Relaxed point defects in CsGaSb2 (P42/mnm)

Each is one defect in a periodic cell, named by the atoms that it adds and removes. Nearby atoms may have rearranged, and its site needn't be the most stable one. Unless it was free, the lattice is the bulk crystal's, which may come from another functional.

Sb in place of one Ga atom (Cs16Ga15Sb33, charge +1, atomic moments summing to 0.5 μB), loosely relaxed in r2SCAN+rVV10:
64
Lattice="11.8057 0 0 0 11.8057 0 0 0 16.4694" pbc="T T T"
Sb 10.682 5.039 2.435
Sb 1.103 0.889 2.467
Sb 6.895 1.023 2.538
Sb 4.885 4.878 2.54
Sb 6.916 6.925 2.585
Sb 1.003 6.97 2.556
Sb 4.867 10.778 2.583
Sb 10.782 10.753 2.574
Ga 2.975 5.948 4.047
Ga 5.897 2.951 4.083
Sb 11.768 2.954 4.127
Ga 5.891 8.85 4.129
Ga 11.798 8.854 4.148
Ga 8.795 11.76 4.06
Ga 8.808 5.913 4.162
Ga 2.977 11.78 4.169
Sb 3.944 7.843 5.646
Sb 4.022 1.926 5.674
Sb 7.771 3.964 5.682
Sb 2.113 4.054 5.734
Sb 9.862 7.835 5.676
Sb 1.913 9.873 5.695
Sb 7.827 9.863 5.655
Sb 9.651 1.809 5.785
Cs 10.483 4.603 8.247
Cs 4.595 10.469 8.241
Cs 1.303 1.285 8.253
Cs 1.292 7.206 8.297
Cs 7.186 7.216 8.255
Cs 10.508 10.507 8.286
Cs 7.118 1.288 8.4
Cs 4.673 4.615 8.377
Sb 3.957 1.919 10.828
Sb 9.879 1.942 10.797
Sb 1.933 3.952 10.807
Sb 7.854 3.973 10.83
Sb 3.973 7.841 10.803
Sb 9.868 7.824 10.823
Sb 1.948 9.872 10.826
Sb 7.839 9.851 10.821
Ga 8.855 0.003 12.319
Ga 5.904 2.948 12.342
Ga 11.804 2.95 12.342
Ga 2.955 5.898 12.319
Ga 5.899 8.849 12.347
Ga 0.003 8.852 12.34
Ga 8.858 5.901 12.37
Ga 2.948 11.802 12.371
Sb 1.009 1.025 13.88
Sb 6.933 1.014 13.86
Sb 4.878 4.882 13.858
Sb 10.797 4.873 13.881
Sb 1.033 6.91 13.853
Sb 6.916 6.923 13.878
Sb 4.894 10.78 13.877
Sb 10.775 10.792 13.853
Cs 10.131 7.64 16.296
Cs 1.668 10.071 16.323
Cs 10.125 1.646 16.416
Cs 4.241 1.665 16.394
Cs 7.556 4.237 16.413
Cs 1.671 4.254 16.438
Cs 4.262 7.557 16.438
Cs 7.535 10.145 16.457

Sb in place of one Ga atom (Cs16Ga15Sb33, charge -1, atomic moments summing to 0.5 μB), loosely relaxed in r2SCAN+rVV10:
64
Lattice="11.8057 0 0 0 11.8057 0 0 0 16.4694" pbc="T T T"
Cs 7.569 10.082 0.034
Cs 1.468 4.313 0.278
Cs 10.249 7.498 0.314
Sb 9.93 4.348 2.22
Sb 1.46 7.272 2.432
Sb 6.968 1.102 2.518
Sb 4.905 4.882 2.599
Sb 6.898 6.933 2.585
Sb 4.853 10.843 2.583
Sb 10.85 10.838 2.628
Sb 1.076 1.056 2.658
Ga 0.208 8.877 4.026
Ga 8.853 0.036 4.065
Ga 5.993 2.988 4.115
Sb 11.659 3.211 4.077
Ga 8.805 5.821 4.065
Ga 3.055 6.076 4.09
Ga 5.89 8.895 4.092
Ga 3.016 0.048 4.239
Sb 9.992 7.791 5.469
Sb 7.929 9.835 5.557
Sb 4.111 1.997 5.725
Sb 9.78 1.876 5.784
Sb 7.814 3.975 5.792
Sb 2.219 4.131 5.802
Sb 4.053 7.917 5.76
Sb 1.987 9.918 5.764
Cs 1.322 1.308 8.141
Cs 7.282 7.227 8.067
Cs 1.335 7.2 8.196
Cs 10.556 10.434 8.189
Cs 7.188 1.268 8.339
Cs 10.536 4.589 8.268
Cs 4.615 10.51 8.307
Cs 4.709 4.639 8.479
Sb 3.915 1.894 10.836
Sb 9.886 1.896 10.826
Sb 1.886 3.926 10.821
Sb 7.862 3.925 10.828
Sb 3.929 7.84 10.793
Sb 9.86 7.79 10.783
Sb 7.84 9.825 10.772
Sb 1.898 9.861 10.805
Ga 5.881 2.928 12.332
Ga 2.887 5.905 12.311
Ga 5.888 8.834 12.312
Ga 11.789 8.802 12.333
Ga 8.85 11.752 12.329
Ga 11.777 2.939 12.395
Ga 8.851 5.878 12.35
Ga 2.91 11.766 12.379
Sb 6.899 0.97 13.843
Sb 4.827 4.891 13.806
Sb 6.903 6.908 13.84
Sb 0.977 0.981 13.903
Sb 10.759 4.881 13.919
Sb 0.999 6.903 13.902
Sb 4.875 10.746 13.873
Sb 10.767 10.714 13.873
Cs 7.353 4.133 16.245
Cs 10.044 1.531 16.37
Cs 4.174 1.72 16.417
Cs 4.3 7.577 16.426
Cs 1.709 10.175 16.462
